Relaxed point defects in SrBi2Ta2O9 (Cmc21)

Each is one defect in a periodic cell, named by the atoms that it adds and removes. Nearby atoms may have rearranged, and its site needn't be the most stable one. Unless it was free, the lattice is the bulk crystal's, which may come from another functional.

One O vacancy (Bi16O71Sr8Ta16), loosely relaxed in r2SCAN:
111
Lattice="0 0 -11.1155 0 11.1052 -5.5578 12.5679 -2.7763 0" pbc="T T T"
O 10.466 8.401 -15.498
O 1.707 8.38 -15.399
O 6.28 8.399 -15.119
O 8.627 4.531 -14.132
O 0 6.706 -14.071
O 3.956 7.297 -14.1
Ta 10.469 4.167 -14.015
Sr 12.546 6.901 -13.996
Ta 2.111 6.966 -14.009
Bi 5.048 3.968 -13.523
Bi 7.526 6.786 -13.527
Bi 5.03 9.549 -13.541
O 2.104 5.464 -12.752
O 10.455 2.693 -12.73
O 10.506 8.259 -12.749
O 1.727 2.72 -12.616
O 10.866 5.493 -12.626
O 1.717 8.278 -12.619
O 6.41 2.802 -12.378
O 6.251 5.503 -12.311
O 6.304 8.25 -12.336
O 8.63 6.613 -11.353
O 0.04 9.972 -11.352
Sr 12.551 -1.391 -11.254
O 8.603 1.027 -11.304
O 12.564 1.604 -11.289
O 3.953 3.809 -11.261
O 3.961 9.336 -11.305
Ta 10.448 1.376 -11.226
Ta 2.105 4.17 -11.239
Sr 0.001 6.927 -11.207
Ta 10.467 6.929 -11.244
Ta 2.116 9.704 -11.221
Bi 7.435 -1.194 -10.799
Bi 7.448 4.26 -10.803
Bi 5.034 7.109 -10.761
Bi 4.66 1.586 -10.349
O 2.187 0.08 -9.989
O 2.085 5.647 -9.973
O 10.517 8.389 -9.955
O 10.463 2.843 -9.946
O 10.881 5.601 -9.858
O 10.861 0.023 -9.838
O 1.724 2.829 -9.842
O 1.71 8.394 -9.838
O 6.306 8.412 -9.556
O 6.178 0.05 -9.491
O 6.26 2.88 -9.515
O 6.247 5.634 -9.546
O 0.078 1.109 -8.552
Ta 10.386 -1.368 -8.455
O 8.578 -1.032 -8.456
Ta 1.977 1.37 -8.463
Ta 10.46 4.191 -8.453
O 8.625 4.553 -8.495
O 0.008 6.707 -8.523
O 3.953 7.297 -8.549
Sr 0.002 4.205 -8.445
Ta 2.105 6.954 -8.45
Sr 0.002 9.735 -8.43
Bi 7.499 1.228 -7.979
Bi 5.029 4.046 -7.967
Bi 7.543 6.753 -7.995
Bi 5.04 9.551 -7.991
O 2.244 -0.073 -7.224
O 10.488 2.704 -7.181
O 2.122 5.457 -7.199
O 10.477 8.26 -7.172
O 10.92 -0.07 -7.087
O 1.84 2.694 -7.082
O 10.894 5.516 -7.068
O 1.694 8.265 -7.06
O 6.234 -0.067 -6.764
O 6.272 2.683 -6.785
O 6.269 5.472 -6.768
O 6.3 8.227 -6.77
O 8.641 1.003 -5.818
O 0.031 4.37 -5.784
O 8.63 6.556 -5.781
O 3.956 9.298 -5.775
Ta 10.482 1.368 -5.694
O 3.98 3.848 -5.728
Ta 2.132 4.17 -5.657
Sr 0 6.922 -5.658
Ta 10.468 6.929 -5.674
Ta 2.115 9.696 -5.688
O 0.017 9.972 -5.723
Sr 0.002 1.383 -5.616
Bi 7.527 -1.209 -5.196
Bi 5.023 1.548 -5.189
Bi 7.541 4.331 -5.183
Bi 5.026 7.098 -5.208
O 2.111 0.1 -4.426
O 10.492 2.823 -4.399
O 2.096 5.642 -4.409
O 10.881 0.04 -4.301
O 1.711 2.832 -4.288
O 10.872 5.587 -4.296
O 6.253 0.095 -4.009
O 6.3 2.854 -4.013
O 6.268 5.626 -3.987
O 8.627 -1.062 -3.049
O 0.019 1.164 -2.951
O 3.964 1.766 -3.018
Ta 10.461 -1.375 -2.903
Ta 2.121 1.403 -2.891
Sr -0.001 4.172 -2.87
Bi 7.51 1.263 -2.387
O 2.122 -0.104 -1.653
O 10.845 -0.047 -1.511
O 6.32 -0.162 -1.29

One O vacancy (Bi16O71Sr8Ta16, charge +1, atomic moments summing to 0.5 μB), loosely relaxed in r2SCAN:
111
Lattice="0 0 -11.1155 0 11.1052 -5.5578 12.5679 -2.7763 0" pbc="T T T"
O 10.465 8.391 -15.488
O 1.707 8.379 -15.398
O 6.284 8.42 -15.115
O 12.564 3.936 -14.076
O 8.618 4.514 -14.127
O 3.954 7.299 -14.112
Ta 10.468 4.158 -14.008
Sr 12.532 6.879 -13.991
Ta 2.103 6.96 -14.009
Bi 5.029 4.011 -13.537
Bi 7.533 6.785 -13.521
Bi 5.017 9.546 -13.529
O 2.094 5.461 -12.752
O 10.476 2.691 -12.72
O 10.478 8.255 -12.741
O 1.71 2.714 -12.612
O 10.854 5.492 -12.624
O 1.71 8.271 -12.618
O 6.286 2.696 -12.324
O 6.278 5.466 -12.327
O 6.296 8.24 -12.335
O 3.961 3.802 -11.351
Sr 12.544 -1.388 -11.267
O 8.608 1.022 -11.311
O 0.011 4.361 -11.259
O 8.623 6.576 -11.318
O 3.958 9.314 -11.314
O 0.031 9.976 -11.346
Ta 10.449 1.369 -11.22
Ta 2.111 4.163 -11.238
Sr 0.003 6.915 -11.21
Ta 10.469 6.926 -11.234
Ta 2.108 9.701 -11.222
Bi 7.463 -1.21 -10.79
Bi 5.013 7.128 -10.752
Bi 4.976 1.603 -10.748
Bi 7.519 4.337 -10.748
O 2.206 0.082 -9.971
O 2.12 5.637 -9.971
O 10.468 2.834 -9.938
O 10.894 5.597 -9.857
O 10.487 8.388 -9.945
O 10.858 0.008 -9.835
O 1.79 2.815 -9.825
O 1.706 8.386 -9.839
O 6.295 8.421 -9.557
O 6.218 0.096 -9.547
O 6.27 2.878 -9.535
O 6.251 5.637 -9.533
Ta 10.365 -1.373 -8.452
O 8.555 -1.045 -8.481
O 0.066 1.103 -8.532
Ta 1.936 1.352 -8.468
Ta 10.473 4.188 -8.452
O 8.63 4.562 -8.543
O 0.014 6.699 -8.526
O 3.954 7.325 -8.546
Sr 0.002 4.198 -8.444
Ta 2.1 6.953 -8.448
Sr 0.004 9.736 -8.429
Bi 7.501 1.24 -7.977
Bi 5.046 4.071 -7.963
Bi 7.548 6.786 -7.977
Bi 5.009 9.531 -7.985
O 2.241 -0.086 -7.218
O 10.48 2.709 -7.174
O 2.126 5.453 -7.199
O 10.469 8.264 -7.165
O 10.897 -0.074 -7.089
O 1.828 2.683 -7.073
O 10.892 5.514 -7.068
O 1.696 8.264 -7.056
O 6.235 -0.071 -6.772
O 6.265 2.685 -6.788
O 6.27 5.478 -6.781
O 6.305 8.256 -6.771
O 8.631 1.004 -5.808
O 0.021 4.359 -5.783
O 8.625 6.559 -5.788
O 3.954 9.311 -5.782
Ta 10.476 1.366 -5.69
O 3.981 3.842 -5.721
Ta 2.127 4.161 -5.663
Sr 0 6.913 -5.654
Ta 10.471 6.927 -5.671
Ta 2.109 9.698 -5.679
O 0.016 9.974 -5.714
Sr 12.561 -1.386 -5.604
Bi 7.52 -1.205 -5.201
Bi 5.017 1.581 -5.169
Bi 7.555 4.348 -5.167
Bi 5.015 7.115 -5.189
O 2.116 0.09 -4.418
O 10.486 2.815 -4.39
O 2.087 5.635 -4.408
O 10.864 0.034 -4.298
O 1.715 2.827 -4.286
O 10.857 5.579 -4.298
O 6.259 0.1 -3.995
O 6.314 2.866 -3.982
O 6.277 5.651 -3.991
O 8.607 -1.021 -2.999
O 3.959 1.775 -2.98
Ta 10.452 -1.371 -2.897
O 0.008 1.16 -2.949
Ta 2.111 1.405 -2.89
Sr 0 4.17 -2.873
Bi 7.514 1.231 -2.415
O 2.121 -0.098 -1.642
O 10.851 -0.045 -1.51
O 6.239 -0.083 -1.222

One interstitial H atom (Bi8HO36Sr4Ta8), relaxed in r2SCAN with the lattice free:
57
Lattice="12.5554 -2.7988 -0.0205 12.5407 2.7719 5.5472 -12.5582 -2.7713 5.5874" pbc="T T T"
O 10.455 -2.809 1.217
O 2.081 -0.003 1.235
O 6.293 -2.714 1.531
O 6.26 0.026 1.53
O 8.609 -1.038 2.51
O 12.533 -1.667 2.604
Sr -0.018 -1.399 2.634
Ta 10.475 -1.416 2.64
Ta 14.632 -1.405 2.636
Bi -5.08 -1.618 3.144
Bi 5.057 -1.603 3.06
Bi 7.563 1.135 3.209
O -1.712 -2.802 4.049
O 10.433 -2.831 4.012
O 2.072 -0.021 4.027
O 10.838 -0.043 4.017
O 14.237 -0.042 4.017
O 1.779 -2.803 4.062
O 6.223 -2.969 4.288
O 6.287 -0.205 4.296
O 18.827 -0.179 4.309
O -6.294 -2.932 4.353
O 8.585 0.982 5.314
Sr -0.02 -4.226 5.444
O -3.999 -1.786 5.396
O 3.968 -1.726 5.434
Ta -2.165 -1.429 5.447
Ta 1.909 -1.39 5.443
Sr 12.521 -1.398 5.424
O -0.005 -1.154 5.395
O 16.492 0.949 5.355
Ta 10.446 1.349 5.424
Ta 14.614 1.348 5.427
O 12.541 1.591 5.377
Bi 5.034 -4.114 5.933
Bi 17.512 -1.197 5.916
Bi -4.97 -4.011 5.958
Bi 7.543 -1.28 5.966
H 4.552 -1.174 5.967
O -1.692 -2.78 6.81
O 1.662 -2.779 6.826
O 10.478 -2.806 6.789
O 2.088 0 6.804
O 10.84 -0.015 6.804
O 14.222 -0.011 6.808
O 6.227 -2.713 7.065
O 6.224 0.046 7.07
O 16.49 -1.048 8.044
O 3.934 -3.844 8.141
O 8.59 -1.072 8.102
O 12.557 -1.636 8.201
Ta 10.452 -1.408 8.21
Ta 14.633 -1.412 8.208
Sr -0.038 -1.39 8.259
Bi 4.979 -1.669 8.772
O 10.447 -2.824 9.574
O 2.108 -0.032 9.592

Zr in place of one Ta atom (Bi16O72Sr8Ta15Zr, charge +1), loosely relaxed in r2SCAN:
112
Lattice="0 0 -11.1155 0 11.1052 -5.5578 12.5679 -2.7763 0" pbc="T T T"
O 10.406 8.424 -15.547
O 1.69 8.397 -15.403
O 6.263 8.415 -15.076
O 12.538 3.912 -14.121
O 8.598 4.552 -14.083
O 3.943 7.334 -14.101
Ta 10.469 4.169 -14.006
Sr 12.564 6.937 -13.982
Ta 2.084 6.952 -14.026
Bi 5.023 3.968 -13.458
Bi 7.515 6.774 -13.48
Bi 5.003 9.517 -13.498
O 10.407 2.677 -12.776
O 2.095 5.448 -12.803
O 10.415 8.226 -12.763
O 1.709 2.717 -12.641
O 10.847 5.492 -12.618
O 1.676 8.242 -12.619
O 6.329 2.677 -12.267
O 6.257 5.454 -12.281
O 6.257 8.215 -12.304
O 3.945 3.769 -11.351
O 8.615 0.968 -11.346
O 12.533 1.668 -11.348
O 8.588 6.564 -11.283
O 12.56 7.201 -11.323
O 3.936 9.238 -11.276
Ta 2.083 9.721 -11.254
Sr 0.005 1.392 -11.22
Ta 10.474 1.381 -11.233
Ta 2.094 4.168 -11.244
Sr 12.549 4.172 -11.21
Ta 10.45 6.934 -11.229
Bi 7.524 -1.255 -10.712
Bi 5.062 1.546 -10.748
Bi 7.545 4.348 -10.731
Bi 4.91 7.147 -10.722
O 2.237 0.111 -10.056
O 10.396 2.867 -9.986
O 2.124 5.675 -10.015
O 10.452 8.425 -9.982
O 1.607 2.898 -9.898
O 10.856 0.059 -9.846
O 10.843 5.619 -9.847
O 1.64 8.394 -9.849
O 6.254 0.068 -9.514
O 6.402 2.817 -9.505
O 6.285 8.327 -9.536
O 6.049 5.433 -9.418
O 12.513 3.928 -8.581
O 8.596 4.571 -8.559
O 12.53 -1.673 -8.542
O 8.61 -1.023 -8.53
Zr 2.101 1.453 -8.466
O 4.044 2.228 -8.543
Ta 10.454 4.186 -8.454
Ta 2.043 6.991 -8.476
O 3.908 7.348 -8.546
Ta 10.495 -1.387 -8.45
Sr 12.535 1.421 -8.444
Sr 12.554 6.978 -8.441
Bi 7.647 1.067 -7.937
Bi 5.29 3.854 -7.916
Bi 7.535 6.751 -7.924
Bi 4.991 9.481 -7.915
O 2.201 -0.154 -7.202
O 10.439 2.68 -7.203
O 1.965 5.516 -7.224
O 10.497 8.239 -7.216
O 10.881 -0.053 -7.065
O 10.864 5.495 -7.065
O 1.642 8.288 -7.086
O 1.579 2.783 -7.021
O 6.269 5.382 -6.762
O 6.275 -0.136 -6.735
O 6.423 2.605 -6.701
O 6.291 8.184 -6.741
O 3.973 3.957 -6.157
O 8.629 0.929 -5.767
O 8.601 6.585 -5.84
O 3.936 9.261 -5.808
Ta 10.458 1.38 -5.669
O 12.565 1.661 -5.663
Ta 2.071 4.183 -5.744
Sr 12.562 4.174 -5.658
Ta 10.464 6.941 -5.679
O 12.566 7.2 -5.719
Ta 2.09 9.717 -5.68
Sr 0.008 1.393 -5.632
Bi 7.531 -1.308 -5.167
Bi 5.099 1.455 -5.107
Bi 4.977 7.095 -5.125
Bi 7.597 4.299 -5.043
O 2.162 5.668 -4.453
O 2.134 0.095 -4.432
O 10.368 2.88 -4.433
O 10.86 0.063 -4.28
O 1.864 2.871 -4.308
O 10.828 5.617 -4.294
O 6.278 0.026 -3.979
O 6.313 2.844 -3.955
O 6.27 5.639 -3.967
O 8.61 -1.034 -2.968
O 0.027 1.188 -3.015
Ta 10.473 -1.364 -2.897
Ta 2.133 1.4 -2.899
O 4.004 1.714 -2.944
Sr 0.027 4.154 -2.888
Bi 7.578 1.147 -2.337
O 2.111 -0.109 -1.678
O 10.871 -0.061 -1.511
O 6.243 -0.112 -1.169

Zr in place of one Ta atom (Bi16O72Sr8Ta15Zr, atomic moments summing to 0.9 μB), loosely relaxed in r2SCAN:
112
Lattice="0 0 -11.1155 0 11.1052 -5.5578 12.5679 -2.7763 0" pbc="T T T"
O 10.399 8.426 -15.548
O 1.696 8.395 -15.394
O 6.282 8.427 -15.096
O 12.546 3.917 -14.101
O 8.609 4.564 -14.096
O 3.948 7.331 -14.1
Ta 10.467 4.174 -14.004
Ta 2.097 6.951 -14.015
Sr 0.01 9.712 -13.967
Bi 5.037 3.979 -13.496
Bi 7.54 6.769 -13.51
Bi 5.021 9.522 -13.502
O 10.417 2.672 -12.775
O 2.106 5.436 -12.799
O 10.413 8.22 -12.764
O 1.709 2.7 -12.618
O 10.856 5.484 -12.609
O 1.684 8.225 -12.596
O 6.32 2.681 -12.309
O 6.275 5.455 -12.318
O 6.287 8.219 -12.319
O 8.62 0.983 -11.342
O 12.545 1.658 -11.341
O 3.956 3.789 -11.334
O 8.607 6.56 -11.313
O 12.55 7.184 -11.303
O 3.955 9.287 -11.301
Sr 0.01 1.383 -11.199
Ta 10.476 1.38 -11.229
Ta 2.103 4.163 -11.239
Sr 12.558 4.164 -11.196
Ta 10.467 6.933 -11.224
Ta 2.108 9.707 -11.24
Bi 7.542 -1.222 -10.725
Bi 5.057 1.576 -10.734
Bi 7.574 4.362 -10.749
Bi 5.005 7.113 -10.734
O 2.185 0.098 -10.061
O 10.422 2.868 -9.983
O 2.117 5.671 -10.009
O 10.446 8.424 -9.979
O 1.643 2.895 -9.873
O 10.861 0.064 -9.838
O 10.852 5.611 -9.836
O 1.664 8.388 -9.832
O 6.273 0.097 -9.538
O 6.364 2.883 -9.546
O 6.237 5.605 -9.521
O 6.301 8.393 -9.543
O 8.613 4.564 -8.551
O 12.51 -1.668 -8.541
O 8.61 -0.993 -8.541
Zr 2.108 1.418 -8.453
O 4.079 1.987 -8.513
O 12.539 3.909 -8.545
Ta 2.084 6.966 -8.464
O 3.938 7.326 -8.546
Ta 10.484 -1.387 -8.444
Sr 12.554 1.404 -8.422
Ta 10.464 4.177 -8.444
Sr 12.564 6.956 -8.427
Bi 7.551 6.763 -7.966
Bi 7.611 1.134 -7.94
Bi 5.145 3.886 -7.927
Bi 5.021 9.516 -7.949
O 2.139 -0.187 -7.204
O 10.426 2.666 -7.208
O 2.068 5.474 -7.215
O 10.463 8.224 -7.215
O 10.874 -0.067 -7.052
O 10.868 5.482 -7.053
O 1.664 8.26 -7.07
O 1.61 2.766 -7.006
O 6.281 -0.119 -6.756
O 6.281 5.428 -6.771
O 6.298 8.203 -6.766
O 6.385 2.65 -6.725
O 3.967 3.833 -5.906
O 8.626 0.958 -5.771
O 8.612 6.552 -5.799
O 3.948 9.287 -5.801
Ta 10.471 1.381 -5.664
O 12.546 1.665 -5.7
Ta 2.09 4.159 -5.702
Ta 10.464 6.936 -5.67
O 12.561 7.192 -5.737
Ta 2.103 9.703 -5.684
Sr 0.007 1.378 -5.628
Sr 0.001 6.946 -5.642
Bi 7.548 -1.25 -5.177
Bi 5.077 1.517 -5.156
Bi 5.015 7.115 -5.169
Bi 7.577 4.322 -5.127
O 2.126 0.094 -4.433
O 10.392 2.879 -4.427
O 2.12 5.661 -4.435
O 10.867 0.06 -4.273
O 1.759 2.856 -4.277
O 10.853 5.617 -4.28
O 6.285 0.072 -3.991
O 6.311 2.865 -3.975
O 6.276 5.647 -3.989
O 8.619 -1.015 -2.982
O 0.011 1.155 -2.987
O 3.975 1.747 -2.981
Ta 10.474 -1.372 -2.888
Ta 2.119 1.394 -2.895
Sr 0.017 4.167 -2.87
Bi 7.56 1.186 -2.373
O 2.118 -0.125 -1.684
O 10.874 -0.072 -1.497
O 6.267 -0.11 -1.201

Zr in place of one Ta atom (Bi36O162Sr18Ta35Zr, charge -1), relaxed in r2SCAN:
252
Lattice="12.5679 8.3289 0 12.5679 -8.3289 0 0 0 -16.6733" pbc="T T T"
Bi 7.541 -1.216 -16.306
Bi 17.613 -1.214 -16.3
Bi 20.128 1.569 -16.277
Bi 7.564 4.35 -16.321
Bi 17.599 4.335 -16.305
Bi 5.028 1.581 -16.247
O 2.134 0.07 -15.603
O 10.448 -2.688 -15.525
O 14.688 -2.66 -15.543
O 22.973 0.084 -15.534
O 10.447 2.857 -15.52
O 14.684 2.86 -15.529
O 10.872 -5.487 -15.396
O 14.223 -5.437 -15.421
O 10.871 0.06 -15.392
O 14.261 0.068 -15.389
O 10.869 5.609 -15.395
O 14.265 5.601 -15.395
O 6.289 -2.676 -15.109
O 18.871 -2.664 -15.123
O 6.279 0.086 -15.102
O 18.872 0.101 -15.101
O 6.351 2.891 -15.116
O 18.844 2.875 -15.101
O 12.501 -7.212 -14.09
O 12.565 -1.632 -14.083
O 8.621 -1 -14.1
O 16.518 -0.992 -14.104
O 4.094 1.848 -14.119
O 21.183 1.805 -14.13
O 12.565 3.914 -14.085
O 16.516 4.549 -14.102
O 8.625 4.561 -14.103
Ta 10.486 -6.939 -14.001
Sr 12.563 -4.152 -13.972
Ta 10.468 -1.377 -14.007
Ta 14.671 -1.374 -14.008
Zr 2.146 1.408 -14.01
Sr 12.568 1.396 -13.981
Ta 10.47 4.179 -14.006
Ta 14.667 4.174 -14.005
Sr 12.584 6.944 -13.973
Bi 7.556 -4.355 -13.517
Bi 17.604 -4.374 -13.541
Bi 5.037 -1.575 -13.511
Bi 20.119 -1.568 -13.512
Bi 7.548 1.208 -13.519
Bi 17.599 1.212 -13.523
O 14.686 2.671 -12.758
O 10.442 -2.859 -12.742
O 14.683 -2.844 -12.734
O 2.108 -0.173 -12.718
O 22.978 -0.09 -12.734
O 10.446 2.694 -12.739
O 10.861 -5.608 -12.608
O 14.203 -5.56 -12.561
O 10.872 -0.057 -12.615
O 14.257 -0.058 -12.613
O 10.873 5.493 -12.612
O 14.26 5.452 -12.589
O 6.303 -2.874 -12.317
O 18.852 -2.854 -12.306
O 6.276 -0.095 -12.32
O 18.87 -0.089 -12.324
O 6.325 2.696 -12.311
O 18.847 2.676 -12.324
O 8.616 -4.56 -11.325
O 16.523 -4.549 -11.318
O 12.54 -3.89 -11.262
O 3.96 -1.811 -11.29
O 21.189 -1.788 -11.309
O 8.622 0.991 -11.328
O 16.516 0.998 -11.328
O 12.563 1.634 -11.3
O 12.553 7.173 -11.282
Sr 12.571 -6.957 -11.201
Ta 10.47 -4.175 -11.222
Ta 14.672 -4.19 -11.234
Sr 12.571 -1.394 -11.201
Ta 10.469 1.374 -11.227
Ta 14.67 1.373 -11.232
Sr 12.56 4.153 -11.192
Ta 10.472 6.926 -11.221
Ta 14.682 6.92 -11.226
Bi 17.607 -1.224 -10.752
Bi 7.543 4.344 -10.755
Bi 7.546 -1.22 -10.737
Bi 5.044 1.568 -10.742
Bi 20.111 1.559 -10.738
Bi 17.598 4.335 -10.741
O 10.413 -2.689 -9.958
O 14.67 -2.679 -9.959
O 23.011 0.079 -9.956
O 10.441 2.854 -9.958
O 14.683 2.857 -9.97
O 2.119 0.065 -9.944
O 10.864 -5.499 -9.83
O 14.268 -5.488 -9.812
O 10.869 0.055 -9.834
O 14.261 0.061 -9.833
O 10.86 5.599 -9.827
O 14.237 5.587 -9.819
O 6.305 -2.694 -9.541
O 18.834 -2.694 -9.541
O 6.269 0.086 -9.548
O 18.871 0.082 -9.548
O 6.305 2.865 -9.541
O 18.841 2.859 -9.541
O 12.567 -7.189 -8.524
O 12.556 -1.633 -8.521
Ta 14.67 -1.381 -8.458
O 8.614 -0.997 -8.542
O 16.517 -1.006 -8.543
O 3.952 1.764 -8.548
O 21.187 1.769 -8.54
O 12.558 3.903 -8.51
Ta 14.664 4.177 -8.455
O 8.614 4.548 -8.526
O 16.515 4.544 -8.55
Ta 10.468 -6.929 -8.446
Ta 14.671 -6.93 -8.449
Sr 12.573 -4.153 -8.431
Ta 10.463 -1.377 -8.449
Sr 12.567 1.391 -8.423
Ta 10.461 4.173 -8.444
Sr 12.569 6.947 -8.43
Bi 7.54 -4.347 -7.963
Bi 17.602 -4.343 -7.967
Bi 5.03 -1.572 -7.962
Bi 20.109 -1.573 -7.965
Bi 7.541 1.208 -7.964
Bi 17.598 1.203 -7.968
O 10.446 -2.861 -7.184
O 14.681 -2.864 -7.188
O 2.115 -0.09 -7.186
O 23.021 -0.084 -7.181
O 10.439 2.687 -7.181
O 14.678 2.682 -7.192
O 10.875 -5.611 -7.056
O 10.865 -0.059 -7.055
O 14.256 -0.062 -7.057
O 10.872 5.493 -7.055
O 14.264 5.488 -7.054
O 14.265 -5.619 -7.048
O 6.3 -2.875 -6.769
O 18.834 -2.87 -6.769
O 6.265 -0.095 -6.772
O 18.869 -0.097 -6.771
O 6.302 2.683 -6.769
O 18.836 2.679 -6.768
O 8.623 -4.559 -5.772
O 16.516 -4.547 -5.774
O 3.948 -1.778 -5.775
O 21.188 -1.773 -5.773
O 8.614 0.996 -5.772
O 16.514 0.997 -5.778
Ta 10.47 -4.179 -5.673
Ta 14.668 -4.178 -5.673
O 12.567 -3.92 -5.748
Sr 12.567 -1.399 -5.652
Ta 10.463 1.372 -5.67
Ta 14.666 1.371 -5.683
O 12.561 1.631 -5.746
Sr 12.568 4.149 -5.651
Ta 10.468 6.925 -5.672
Ta 14.668 6.926 -5.674
O 12.567 7.182 -5.745
Sr 12.572 -6.954 -5.648
Bi 7.541 -1.212 -5.184
Bi 17.595 -1.213 -5.186
Bi 5.028 1.563 -5.186
Bi 20.108 1.562 -5.186
Bi 7.539 4.337 -5.185
Bi 17.598 4.335 -5.182
O 10.452 -2.696 -4.41
O 14.682 -2.688 -4.417
O 2.117 0.092 -4.428
O 23.021 0.08 -4.408
O 10.439 2.854 -4.407
O 14.68 2.856 -4.418
O 10.875 -5.498 -4.281
O 14.265 -5.493 -4.278
O 10.87 0.054 -4.28
O 14.256 0.058 -4.284
O 10.87 5.605 -4.281
O 14.264 5.609 -4.279
O 6.301 -2.688 -3.994
O 18.837 -2.683 -3.995
O 6.267 0.094 -3.996
O 18.867 0.093 -3.993
O 6.3 2.867 -3.997
O 18.839 2.864 -3.991
O 12.57 -7.188 -2.974
O 12.562 -1.632 -2.97
O 8.619 -1.007 -3.009
O 16.514 -0.999 -3.004
O 3.951 1.765 -3.004
O 21.191 1.769 -2.999
O 12.56 3.903 -2.984
O 16.513 4.538 -2.997
O 8.619 4.55 -2.999
Ta 10.473 -6.929 -2.894
Sr 12.572 -4.152 -2.869
Ta 10.465 -1.379 -2.894
Ta 14.667 -1.372 -2.9
Ta 2.102 1.395 -2.894
Sr 12.566 1.391 -2.871
Ta 10.468 4.175 -2.895
Ta 14.665 4.168 -2.901
Sr 12.566 6.947 -2.872
Bi 7.549 -4.344 -2.4
Bi 17.6 -4.342 -2.399
Bi 5.035 -1.567 -2.406
Bi 20.111 -1.56 -2.413
Bi 7.538 1.217 -2.405
Bi 17.601 1.216 -2.402
O 14.679 -2.858 -1.653
O 2.118 -0.123 -1.678
O 10.43 -2.86 -1.636
O 23.024 -0.086 -1.636
O 10.447 2.691 -1.627
O 14.681 2.682 -1.638
O 10.873 -5.612 -1.503
O 14.275 -5.615 -1.505
O 10.866 -0.06 -1.501
O 14.264 -0.06 -1.5
O 10.873 5.488 -1.504
O 14.237 5.469 -1.513
O 6.306 -2.878 -1.21
O 18.838 -2.862 -1.216
O 6.287 -0.115 -1.225
O 18.867 -0.1 -1.218
O 6.317 2.699 -1.219
O 18.842 2.683 -1.212
O 8.623 -4.555 -0.222
O 16.524 -4.53 -0.212
O 12.555 -3.891 -0.225
O 3.951 -1.811 -0.244
O 21.193 -1.774 -0.244
O 8.621 0.998 -0.215
O 16.517 1.007 -0.218
O 12.564 1.632 -0.191
O 12.56 7.181 -0.196
Sr 12.577 -6.951 -0.08
Ta 10.478 -4.176 -0.113
Ta 14.669 -4.166 -0.116
Sr 12.569 -1.389 -0.088
Ta 10.467 1.375 -0.114
Ta 14.669 1.376 -0.115
Sr 12.564 4.15 -0.088
Ta 10.474 6.933 -0.116
Ta 14.673 6.915 -0.128

Sn in place of one Bi atom (Bi15O72SnSr8Ta16, charge +1), loosely relaxed in r2SCAN:
112
Lattice="0 0 -11.1155 0 11.1052 -5.5578 12.5679 -2.7763 0" pbc="T T T"
O 10.53 8.362 -15.517
O 1.661 8.313 -15.433
O 6.272 8.484 -15.083
O 8.627 4.525 -14.123
O 3.935 7.355 -14.148
Ta 10.475 4.165 -14.014
O 0.026 6.656 -14.018
Ta 2.089 6.918 -14.004
Sr 0.004 9.721 -14.012
Bi 4.995 4.004 -13.479
Bi 7.493 6.812 -13.495
Bi 4.98 9.587 -13.471
O 10.431 8.238 -12.76
O 10.461 2.677 -12.746
O 2.264 5.411 -12.743
O 10.859 5.491 -12.634
O 1.707 8.25 -12.633
O 6.241 5.485 -12.293
O 6.267 8.255 -12.314
O 6.282 2.725 -12.23
O 8.61 1.018 -11.314
O 3.919 3.37 -11.298
O 0.059 4.407 -11.327
O 8.611 6.578 -11.307
O 3.953 9.32 -11.33
Ta 2.089 9.699 -11.253
O 0.012 9.97 -11.347
Sr 12.54 -1.442 -11.244
Ta 10.451 1.356 -11.249
Ta 2.081 4.084 -11.24
Sr 12.558 4.139 -11.23
Ta 10.473 6.932 -11.248
Bi 7.465 -1.134 -10.709
Sn 5.263 1.743 -10.666
Bi 7.604 4.443 -10.702
Bi 4.998 7.163 -10.728
O 1.909 -0.021 -9.973
O 10.476 2.821 -9.971
O 2.228 5.557 -9.969
O 10.457 8.39 -9.964
O 10.895 0.018 -9.873
O 1.613 2.785 -9.865
O 10.889 5.584 -9.877
O 1.704 8.34 -9.882
O 6.242 0.244 -9.564
O 6.361 2.98 -9.472
O 6.264 5.691 -9.503
O 6.266 8.449 -9.528
O 3.929 1.574 -9.074
O 8.604 -1.034 -8.634
O 8.642 4.576 -8.578
O 0.022 6.65 -8.564
Ta 10.446 -1.387 -8.479
Ta 2.094 1.359 -8.534
Ta 10.476 4.162 -8.471
Ta 2.093 6.921 -8.475
Sr 12.563 6.929 -8.463
O 3.941 7.372 -8.523
O 0.028 1.158 -8.445
Sr 12.567 1.355 -8.432
Bi 7.529 1.285 -7.884
Bi 5.098 4.132 -7.948
Bi 7.529 6.88 -7.945
Bi 4.914 9.554 -7.923
O 2.211 -0.111 -7.231
O 10.449 2.684 -7.193
O 2.136 5.447 -7.193
O 10.406 8.229 -7.191
O 10.805 -0.07 -7.085
O 1.901 2.679 -7.112
O 10.87 5.465 -7.081
O 1.671 8.233 -7.094
O 6.256 -0.071 -6.761
O 6.281 5.521 -6.771
O 6.282 8.329 -6.768
O 6.264 2.718 -6.749
O 0.013 4.321 -5.813
O 8.613 6.536 -5.751
O 12.537 7.132 -5.841
O 3.905 9.298 -5.767
O 8.599 1.045 -5.737
Sr 0.003 1.396 -5.692
Ta 10.461 1.36 -5.682
O 3.996 3.83 -5.66
Ta 2.137 4.129 -5.679
Sr -0.001 6.872 -5.673
Ta 10.476 6.897 -5.691
Ta 2.041 9.652 -5.695
Bi 7.501 -1.182 -5.143
Bi 4.98 1.624 -5.121
Bi 7.545 4.399 -5.128
Bi 4.984 7.176 -5.137
O 2.105 0.052 -4.42
O 10.523 2.825 -4.403
O 2.075 5.589 -4.398
O 10.852 0.02 -4.305
O 1.686 2.784 -4.327
O 10.898 5.56 -4.304
O 6.242 5.673 -3.957
O 6.219 0.103 -3.94
O 6.292 2.878 -3.902
O 12.554 -1.66 -2.964
O 8.591 -1.009 -2.965
O 3.921 1.797 -3.012
Ta 10.442 -1.386 -2.901
Ta 2.073 1.377 -2.902
Sr 12.559 1.366 -2.902
Bi 7.434 1.251 -2.378
O 2.133 -0.118 -1.651
O 10.87 -0.063 -1.518
O 1.651 2.698 -1.541
O 5.991 0.142 -1.067
